Relaxed structures: FeIr5In4

Films of FeIr5In4 were cut with (110) or (101) faces. Each has the bulk's composition, and bare surfaces. Indices refer to the conventional cell of the ordered crystal (P4/mmm). On the tetragonal axes of the simpler crystal in which Fe and In aren't told apart, (110) is of the type {110} and (101) is of the type {501}. The in-plane lattice was held at the bulk's, and all atoms relaxed.

FeIr5In4 (P4/mmm), spin-polarized, relaxed in r2SCAN:
{"group": "P4/mmm", "cell": {"a": 3.05, "c": 17.344}, "sites": [["Fe", "1a", 0, 0, 0], ["In", "2g", 0, 0, 0.1901], ["In", "2g", 0, 0, 0.3967], ["Ir", "1d", 0.5, 0.5, 0.5], ["Ir", "2h", 0.5, 0.5, 0.084], ["Ir", "2h", 0.5, 0.5, 0.2928]]}

The (110) surface of FeIr5In4 (P4/mmm), 8.5 Å film, spin-polarized, relaxed in PBEsol:
40
Lattice="17.5143 0 0 0 4.257 0 0 0 19.385" pbc="T T F"
In 3.232 2.128 6.191
In 14.282 2.128 6.191
In 6.917 2.128 6.284
In 10.597 2.128 6.284
Ir 5.062 0 6.64
Ir 12.453 0 6.64
Fe 0 2.128 6.551
Ir 1.426 0 6.689
Ir 8.757 0 6.694
Ir 16.088 0 6.689
In 3.327 0 8.636
In 6.912 0 8.644
In 10.602 0 8.644
In 14.188 0 8.636
Ir 5.105 2.128 8.597
Ir 8.757 2.128 8.628
Ir 12.409 2.128 8.597
Fe 0 0 8.681
Ir 1.476 2.128 8.65
Ir 16.039 2.128 8.65
Ir 1.476 0 10.735
Ir 16.039 0 10.735
Fe 0 2.128 10.704
In 3.327 2.128 10.749
In 6.912 2.128 10.742
In 10.602 2.128 10.742
In 14.188 2.128 10.749
Ir 5.105 0 10.788
Ir 8.757 0 10.757
Ir 12.409 0 10.788
Ir 1.426 2.128 12.696
Ir 5.062 2.128 12.745
Ir 8.757 2.128 12.691
Ir 12.453 2.128 12.745
Ir 16.088 2.128 12.696
Fe 0 0 12.835
In 6.917 0 13.101
In 10.597 0 13.101
In 3.232 0 13.194
In 14.282 0 13.194

The (110) surface of FeIr5In4 (P4/mmm), 8.5 Å film, spin-polarized, relaxed in r2SCAN:
40
Lattice="17.3456 0 0 0 4.3125 0 0 0 19.385" pbc="T T F"
In 3.21 2.156 6.114
In 14.136 2.156 6.114
In 6.844 2.156 6.255
In 10.502 2.156 6.255
Fe 0 2.156 6.477
Ir 1.448 0 6.62
Ir 5.002 0 6.586
Ir 8.673 0 6.64
Ir 12.343 0 6.586
Ir 15.898 0 6.62
Fe 0 0 8.644
In 3.292 0 8.613
In 6.842 0 8.62
In 10.503 0 8.62
In 14.054 0 8.613
Ir 1.462 2.156 8.636
Ir 5.033 2.156 8.608
Ir 8.673 2.156 8.64
Ir 12.312 2.156 8.608
Ir 15.884 2.156 8.636
Ir 1.462 0 10.749
Ir 8.673 0 10.745
Ir 15.884 0 10.749
Fe 0 2.156 10.741
Ir 5.033 0 10.777
Ir 12.312 0 10.777
In 3.292 2.156 10.772
In 6.842 2.156 10.765
In 10.503 2.156 10.765
In 14.054 2.156 10.772
Ir 8.673 2.156 12.745
Ir 1.448 2.156 12.765
Ir 5.002 2.156 12.799
Ir 12.343 2.156 12.799
Ir 15.898 2.156 12.765
Fe 0 0 12.908
In 6.844 0 13.13
In 10.502 0 13.13
In 3.21 0 13.271
In 14.136 0 13.271

The (101) surface of FeIr5In4 (P4/mmm), 11.9 Å film, spin-polarized, relaxed in PBEsol:
40
Lattice="17.7711 0 0 0 3.0101 0 0 0 24.3718" pbc="T T F"
In 10.917 0 6.54
In 2.924 0 6.825
In 14.061 0 6.936
Ir 0.703 1.505 6.945
Ir 5.061 1.505 7.401
Fe 16.69 0 7.719
Ir 9.296 1.505 8.051
In 7.077 0 8.436
Ir 12.283 1.505 8.504
Ir 15.132 1.505 9.089
Ir 0.16 1.505 9.425
Ir 4.437 1.505 9.752
In 10.362 0 9.981
In 2.231 0 10.461
In 13.356 0 10.574
Fe 16.439 0 10.742
Ir 8.103 1.505 10.719
In 5.962 0 11.537
Ir 11.526 1.505 11.984
Ir 0.231 1.505 12.151
Ir 14.991 1.505 12.221
Ir 3.696 1.505 12.388
In 9.26 0 12.835
Fe 16.554 0 13.629
Ir 7.12 1.505 13.653
In 1.866 0 13.797
In 12.991 0 13.911
In 4.861 0 14.391
Ir 10.786 1.505 14.62
Ir 15.063 1.505 14.947
Ir 0.09 1.505 15.283
In 8.146 0 15.936
Ir 2.94 1.505 15.868
Ir 5.927 1.505 16.321
Fe 16.303 0 16.653
Ir 10.161 1.505 16.971
In 1.162 0 17.436
Ir 14.52 1.505 17.427
In 12.298 0 17.547
In 4.306 0 17.832
